Relaxed structures from a DFT study of Fe on Si's site in Si (Fd-3m)

They can include metastable forms, forms that only their symmetry keeps from distorting, and reference structures, such as a clean host or a free molecule. Many lattices were held, and may come from another functional. Learned potentials proposed many of the starting structures, and made any amorphous part.

A supercell with the defect (1 Fe and 215 Si atoms, charge +1, net moment 3 μB), relaxed in HSE06:
216
Lattice="16.3327 0 0 0 0 16.3327 0 -16.3327 0" pbc="T T T"
Si 0.678 -15.655 0.677
Si 6.127 -15.651 0.678
Si 11.571 -15.653 0.68
Si 3.407 -12.926 0.675
Si 8.849 -12.931 0.682
Si 14.291 -12.93 0.679
Si 0.682 -10.206 0.678
Si 6.126 -10.207 0.682
Si 11.569 -10.209 0.681
Si 3.401 -7.484 0.682
Si 8.846 -7.487 0.681
Si 14.29 -7.494 0.689
Si 0.68 -4.762 0.68
Si 6.123 -4.763 0.681
Si 11.563 -4.769 0.691
Si 3.403 -2.042 0.679
Si 8.84 -2.043 0.688
Si 14.29 -2.043 0.682
Si 4.766 -14.289 2.036
Si 10.209 -14.293 2.04
Si 15.65 -14.293 2.038
Si 2.044 -11.566 2.036
Si 7.486 -11.571 2.041
Si 12.929 -11.571 2.041
Si 4.762 -8.846 2.041
Si 10.207 -8.849 2.042
Si 15.651 -8.848 2.042
Si 2.039 -6.123 2.04
Si 7.483 -6.125 2.042
Si 12.929 -6.129 2.045
Si 4.761 -3.404 2.041
Si 10.203 -3.403 2.046
Si 15.651 -3.404 2.041
Si 2.04 -0.682 2.038
Si 7.484 -0.681 2.042
Si 12.929 -0.681 2.041
Si 14.293 -15.652 3.402
Si 3.405 -15.647 3.393
Si 8.851 -15.649 3.401
Si 0.686 -12.927 3.392
Si 6.128 -12.928 3.403
Si 11.571 -12.93 3.402
Si 3.405 -10.205 3.403
Si 8.848 -10.208 3.403
Si 14.291 -10.202 3.397
Si 0.684 -7.482 3.401
Si 6.125 -7.485 3.403
Si 11.571 -7.488 3.408
Si 3.402 -4.763 3.402
Si 8.845 -4.762 3.408
Si 14.292 -4.762 3.403
Si 0.681 -2.04 3.402
Si 6.13 -2.042 3.398
Si 11.57 -2.041 3.403
Si 15.659 -11.557 4.744
Si 4.774 -0.673 4.746
Si 2.048 -14.284 4.752
Si 7.49 -14.291 4.762
Si 12.931 -14.293 4.762
Si 4.766 -11.567 4.763
Si 10.209 -11.571 4.763
Si 2.042 -8.843 4.762
Si 7.486 -8.846 4.763
Si 12.932 -8.849 4.768
Si 4.762 -6.123 4.763
Si 10.208 -6.125 4.767
Si 15.65 -6.125 4.762
Si 2.04 -3.402 4.762
Si 7.483 -3.401 4.768
Si 12.928 -3.404 4.762
Si 10.208 -0.683 4.762
Si 15.654 -0.679 4.761
Si 11.574 -15.653 6.125
Si 0.692 -15.64 6.106
Si 6.131 -15.649 6.122
Si 3.407 -12.925 6.123
Si 8.853 -12.928 6.125
Si 14.295 -12.906 6.096
Si 0.684 -10.201 6.121
Si 6.129 -10.205 6.125
Si 11.569 -10.208 6.127
Si 3.405 -7.48 6.125
Si 8.848 -7.484 6.126
Si 14.292 -7.481 6.129
Si 0.68 -4.759 6.124
Si 6.125 -4.763 6.127
Si 11.572 -4.76 6.128
Si 3.424 -2.038 6.099
Si 8.853 -2.04 6.129
Si 14.292 -2.04 6.119
Si 15.666 -14.256 7.44
Si 2.071 -0.665 7.445
Si 4.771 -14.286 7.48
Si 10.214 -14.294 7.486
Si 2.047 -11.56 7.48
Si 7.489 -11.568 7.484
Si 12.936 -11.57 7.483
Si 4.765 -8.843 7.483
Si 10.209 -8.846 7.486
Si 15.653 -8.844 7.487
Si 2.038 -6.119 7.486
Si 7.487 -6.123 7.486
Si 12.932 -6.118 7.492
Si 4.762 -3.396 7.484
Si 10.215 -3.4 7.493
Si 15.648 -3.391 7.485
Si 7.488 -0.679 7.487
Si 12.943 -0.682 7.486
Si 3.416 -15.648 8.836
Si 14.342 -15.619 8.779
Si 0.685 -12.916 8.835
Si 6.13 -12.926 8.845
Si 11.589 -12.942 8.848
Si 3.407 -10.201 8.844
Si 8.852 -10.208 8.845
Si 14.294 -10.205 8.849
Si 6.125 -7.48 8.845
Si 11.57 -7.482 8.85
Si 8.851 -4.763 8.85
Si 3.391 -4.745 8.848
Si 0.708 -1.996 8.783
Si 6.128 -2.039 8.849
Si 8.853 -15.651 8.851
Si 0.682 -7.48 8.85
Si 14.293 -4.748 8.858
Si 11.586 -2.039 8.859
Si 2.038 -14.293 10.185
Si 7.485 -14.293 10.207
Si 12.962 -14.323 10.211
Si 4.764 -11.568 10.201
Si 10.216 -11.575 10.207
Si 15.653 -11.57 10.206
Si 2.04 -8.848 10.207
Si 7.483 -8.849 10.207
Si 12.929 -8.847 10.208
Si 4.758 -6.117 10.208
Si 10.199 -6.134 10.212
Si 15.648 -6.122 10.209
Si 2.009 -3.372 10.213
Si 7.486 -3.404 10.208
Si 12.936 -3.398 10.233
Si 4.762 -0.68 10.206
Si 10.211 -0.684 10.21
Fe 15.594 -0.728 10.22
Si 6.126 -15.653 11.569
Si 11.584 -15.668 11.575
Si 0.694 -15.638 11.569
Si 3.405 -12.927 11.567
Si 8.854 -12.934 11.567
Si 14.295 -12.93 11.568
Si 0.68 -10.206 11.569
Si 6.125 -10.208 11.57
Si 11.572 -10.207 11.57
Si 3.399 -7.479 11.567
Si 8.841 -7.492 11.575
Si 14.291 -7.484 11.571
Si 0.665 -4.752 11.577
Si 6.125 -4.761 11.571
Si 11.563 -4.77 11.572
Si 3.402 -2.037 11.569
Si 8.849 -2.042 11.571
Si 14.278 -2.064 11.659
Si 4.759 -14.295 12.926
Si 10.214 -14.298 12.927
Si 15.644 -14.3 12.926
Si 2.038 -11.573 12.926
Si 7.488 -11.574 12.926
Si 12.93 -11.571 12.929
Si 10.205 -8.852 12.931
Si 4.759 -8.845 12.926
Si 15.65 -8.848 12.931
Si 2.036 -6.12 12.928
Si 7.481 -6.127 12.931
Si 12.925 -6.129 12.934
Si 4.761 -3.403 12.929
Si 10.204 -3.407 12.934
Si 2.03 -0.688 12.925
Si 7.484 -0.683 12.931
Si 15.628 -3.437 12.973
Si 12.903 -0.705 12.968
Si 3.402 -15.652 14.291
Si 8.849 -15.653 14.291
Si 14.285 -15.658 14.29
Si 0.681 -12.93 14.291
Si 6.126 -12.931 14.289
Si 11.572 -12.931 14.291
Si 3.402 -10.207 14.289
Si 8.848 -10.211 14.292
Si 14.291 -10.206 14.291
Si 0.68 -7.484 14.291
Si 6.122 -7.485 14.292
Si 11.567 -7.489 14.293
Si 3.402 -4.761 14.291
Si 8.844 -4.765 14.293
Si 14.285 -4.791 14.324
Si 0.675 -2.048 14.29
Si 6.126 -2.042 14.291
Si 11.546 -2.047 14.32
Si 2.038 -14.294 15.65
Si 7.486 -14.293 15.65
Si 4.765 -11.568 15.646
Si 7.482 -8.85 15.65
Si 2.04 -8.847 15.65
Si 4.763 -0.685 15.65
Si 15.647 -0.686 15.648
Si 12.93 -14.294 15.651
Si 10.207 -11.573 15.653
Si 15.647 -11.569 15.65
Si 12.927 -8.85 15.654
Si 4.759 -6.125 15.653
Si 10.204 -6.128 15.652
Si 15.65 -6.142 15.669
Si 2.039 -3.403 15.651
Si 7.482 -3.405 15.654
Si 12.921 -3.412 15.664
Si 10.192 -0.682 15.667
